Relaxed crystal structures

Pb15Zr16O45(TeO3) (P1), relaxed in HSE06:
{"group": "P1", "cell": {"a": 11.866, "b": 11.873, "c": 11.861, "alpha": 59.21, "beta": 59.48, "gamma": 59.42}, "sites": [["Te", "1a", 0.9367, 0.886, 0.8708], ["Zr", "1a", 0.0013, 0.0102, 0.0142], ["Zr", "1a", 0.5118, 0.0046, 0.0075], ["Zr", "1a", 0.0035, 0.5116, 0.0093], ["Zr", "1a", 0.008, 0.0069, 0.5127], ["Zr", "1a", 0.506, 0.5123, 0.0063], ["Zr", "1a", 0.5086, 0.0068, 0.5074], ["Zr", "1a", 0.0065, 0.5092, 0.5069], ["Zr", "1a", 0.5066, 0.5065, 0.5108], ["Zr", "1a", 0.2549, 0.2611, 0.2565], ["Zr", "1a", 0.7591, 0.2581, 0.2586], ["Zr", "1a", 0.2581, 0.7581, 0.2571], ["Zr", "1a", 0.2537, 0.2596, 0.7608], ["Zr", "1a", 0.7635, 0.7633, 0.2522], ["Zr", "1a", 0.761, 0.2535, 0.7565], ["Zr", "1a", 0.2707, 0.7501, 0.7464], ["Zr", "1a", 0.7547, 0.7602, 0.76], ["Pb", "1a", 0.1465, 0.144, 0.148], ["Pb", "1a", 0.6283, 0.1613, 0.1485], ["Pb", "1a", 0.1386, 0.6557, 0.1439], ["Pb", "1a", 0.1488, 0.152, 0.64], ["Pb", "1a", 0.6446, 0.6439, 0.1552], ["Pb", "1a", 0.6439, 0.1498, 0.6429], ["Pb", "1a", 0.1413, 0.6544, 0.6348], ["Pb", "1a", 0.6549, 0.6492, 0.6337], ["Pb", "1a", 0.3965, 0.3907, 0.401], ["Pb", "1a", 0.8911, 0.3955, 0.3977], ["Pb", "1a", 0.4009, 0.901, 0.3805], ["Pb", "1a", 0.4085, 0.3835, 0.8949], ["Pb", "1a", 0.8949, 0.8946, 0.3976], ["Pb", "1a", 0.8873, 0.4029, 0.8992], ["Pb", "1a", 0.3875, 0.9, 0.9005], ["O", "1a", 0.1189, 0.1362, 0.86], ["O", "1a", 0.6201, 0.1363, 0.862], ["O", "1a", 0.0886, 0.6714, 0.8602], ["O", "1a", 0.1205, 0.1379, 0.362], ["O", "1a", 0.6236, 0.6348, 0.8644], ["O", "1a", 0.6193, 0.1398, 0.3638], ["O", "1a", 0.1136, 0.6447, 0.3606], ["O", "1a", 0.6145, 0.6363, 0.3736], ["O", "1a", 0.8682, 0.1334, 0.1256], ["O", "1a", 0.3671, 0.1209, 0.1345], ["O", "1a", 0.8643, 0.609, 0.1524], ["O", "1a", 0.8612, 0.1466, 0.6111], ["O", "1a", 0.3664, 0.6212, 0.136], ["O", "1a", 0.3669, 0.1218, 0.6335], ["O", "1a", 0.8696, 0.6211, 0.6361], ["O", "1a", 0.3601, 0.6037, 0.654], ["O", "1a", 0.151, 0.8729, 0.1034], ["O", "1a", 0.6272, 0.8662, 0.1339], ["O", "1a", 0.1408, 0.373, 0.1125], ["O", "1a", 0.1678, 0.8609, 0.5897], ["O", "1a", 0.6352, 0.3705, 0.1209], ["O", "1a", 0.6422, 0.8674, 0.6161], ["O", "1a", 0.1426, 0.3679, 0.6131], ["O", "1a", 0.63, 0.3708, 0.6296], ["O", "1a", 0.9013, 0.8601, 0.1559], ["O", "1a", 0.3889, 0.8685, 0.1176], ["O", "1a", 0.8857, 0.3744, 0.1175], ["O", "1a", 0.8927, 0.8669, 0.6171], ["O", "1a", 0.3952, 0.3621, 0.1196], ["O", "1a", 0.3895, 0.8677, 0.6211], ["O", "1a", 0.8906, 0.365, 0.6264], ["O", "1a", 0.3909, 0.3623, 0.6173], ["O", "1a", 0.1081, 0.8743, 0.8755], ["O", "1a", 0.616, 0.8888, 0.87], ["O", "1a", 0.1151, 0.3929, 0.8681], ["O", "1a", 0.1155, 0.8889, 0.366], ["O", "1a", 0.623, 0.3736, 0.8786], ["O", "1a", 0.6174, 0.8816, 0.3756], ["O", "1a", 0.114, 0.3875, 0.3702], ["O", "1a", 0.6181, 0.3853, 0.3744], ["O", "1a", 0.8787, 0.0842, 0.884], ["O", "1a", 0.3651, 0.1149, 0.8905], ["O", "1a", 0.8637, 0.6167, 0.8921], ["O", "1a", 0.8731, 0.1142, 0.3838], ["O", "1a", 0.3705, 0.6107, 0.8865], ["O", "1a", 0.3732, 0.1166, 0.3824], ["O", "1a", 0.8596, 0.6118, 0.3994], ["O", "1a", 0.3639, 0.6158, 0.3935]]}

Pb15Zr16O45(TeO3) (Cm), relaxed in HSE06:
{"group": "Cm", "cell": {"a": 16.69, "b": 16.496, "c": 11.766, "beta": 134.47}, "sites": [["Pb", "2a", 0, 0, 0], ["Pb", "2a", 0.0004, 0, 0.5054], ["Pb", "2a", 0.2452, 0, 0.5344], ["Pb", "2a", 0.2571, 0, 0.035], ["Pb", "2a", 0.5001, 0, 0.4979], ["Pb", "2a", 0.7455, 0, 0.0412], ["Pb", "2a", 0.7521, 0, 0.5463], ["Pb", "4b", 0.0006, 0.2498, 0.5009], ["Pb", "4b", 0.2481, 0.2508, 0.0335], ["Pb", "4b", 0.25, 0.2515, 0.5311], ["Pb", "4b", 0.4986, 0.2639, 0.0113], ["Zr", "4b", 0.2256, 0.3739, 0.7508], ["Zr", "4b", 0.2274, 0.1258, 0.2479], ["Zr", "4b", 0.2276, 0.377, 0.2556], ["Zr", "4b", 0.2289, 0.1243, 0.7507], ["Zr", "4b", 0.4694, 0.1231, 0.7283], ["Zr", "4b", 0.4739, 0.3747, 0.2393], ["Zr", "4b", 0.4777, 0.3733, 0.7398], ["Zr", "4b", 0.4795, 0.1252, 0.2406], ["Te", "2a", 0.4913, 0, 0.9889], ["O", "2a", 0.1987, 0, 0.6982], ["O", "2a", 0.2065, 0, 0.2243], ["O", "2a", 0.4378, 0, 0.6788], ["O", "2a", 0.4589, 0, 0.2478], ["O", "2a", 0.7053, 0, 0.7071], ["O", "2a", 0.7492, 0, 0.2588], ["O", "2a", 0.9513, 0, 0.7283], ["O", "2a", 0.9544, 0, 0.237], ["O", "4b", 0.0672, 0.4098, 0.9796], ["O", "4b", 0.0722, 0.1197, 0.9827], ["O", "4b", 0.0718, 0.1257, 0.4801], ["O", "4b", 0.0744, 0.3747, 0.4834], ["O", "4b", 0.0955, 0.1365, 0.2407], ["O", "4b", 0.1009, 0.123, 0.7484], ["O", "4b", 0.101, 0.3737, 0.7538], ["O", "4b", 0.107, 0.3598, 0.2595], ["O", "4b", 0.1965, 0.2519, 0.1826], ["O", "4b", 0.2071, 0.249, 0.7106], ["O", "4b", 0.318, 0.3714, 0.191], ["O", "4b", 0.319, 0.1243, 0.6894], ["O", "4b", 0.3234, 0.1228, 0.2002], ["O", "4b", 0.325, 0.3764, 0.7028], ["O", "4b", 0.3491, 0.1418, 0.4831], ["O", "4b", 0.3519, 0.3613, 0.489], ["O", "4b", 0.3537, 0.1167, 0.9885], ["O", "4b", 0.3531, 0.3713, 0.9865], ["O", "4b", 0.4516, 0.2486, 0.237], ["O", "4b", 0.4664, 0.2482, 0.7596]]}

Pb15Zr16O45(TeO3) (C2), relaxed in HSE06:
{"group": "C2", "cell": {"a": 20.3, "b": 11.963, "c": 11.721, "beta": 125.17}, "sites": [["Pb", "2a", 0, 0, 0], ["Pb", "2a", 0, 0.4953, 0], ["Pb", "2b", 0, 0.0035, 0.5], ["Pb", "4c", 0.016, 0.7482, 0.2722], ["Pb", "4c", 0.0165, 0.2484, 0.2698], ["Pb", "4c", 0.2315, 0.9916, 0.2189], ["Pb", "4c", 0.2345, 0.4963, 0.2317], ["Pb", "4c", 0.2452, 0.2458, 0.5055], ["Pb", "4c", 0.2478, 0.2557, 0.999], ["Zr", "4c", 0.1209, 0.4688, 0.8671], ["Zr", "4c", 0.1231, 0.9686, 0.8685], ["Zr", "4c", 0.1249, 0.2202, 0.6295], ["Zr", "4c", 0.1247, 0.2222, 0.121], ["Zr", "4c", 0.1252, 0.4773, 0.3835], ["Zr", "4c", 0.1246, 0.72, 0.1216], ["Zr", "4c", 0.1264, 0.9721, 0.38], ["Zr", "4c", 0.1309, 0.7203, 0.6306], ["Te", "2b", 0, 0.5185, 0.5], ["O", "2a", 0, 0.1981, 0], ["O", "2a", 0, 0.6965, 0], ["O", "2b", 0, 0.2047, 0.5], ["O", "2b", 0, 0.6857, 0.5], ["O", "4c", 0, 0.9445, 0.2407], ["O", "4c", 0.0015, 0.4461, 0.2314], ["O", "4c", 0.1076, 0.5654, 0.7061], ["O", "4c", 0.1121, 0.8392, 0.4925], ["O", "4c", 0.1159, 0.0899, 0.4873], ["O", "4c", 0.1204, 0.0772, 0.7349], ["O", "4c", 0.1248, 0.0776, 0.0056], ["O", "4c", 0.1264, 0.327, 0.7625], ["O", "4c", 0.1255, 0.3302, 0.4921], ["O", "4c", 0.126, 0.5663, 0.234], ["O", "4c", 0.1267, 0.0716, 0.2391], ["O", "4c", 0.1267, 0.3197, 0.261], ["O", "4c", 0.1266, 0.8179, 0.2676], ["O", "4c", 0.1285, 0.8236, 0.7666], ["O", "4c", 0.1304, 0.5835, 0.0054], ["O", "4c", 0.1333, 0.3386, 0.0072], ["O", "4c", 0.1343, 0.8395, 0.0155], ["O", "4c", 0.1388, 0.6119, 0.4924], ["O", "4c", 0.2495, 0.1943, 0.2342], ["O", "4c", 0.2492, 0.1951, 0.7409], ["O", "4c", 0.2488, 0.4556, 0.9908], ["O", "4c", 0.2498, 0.9458, 0.5071]]}
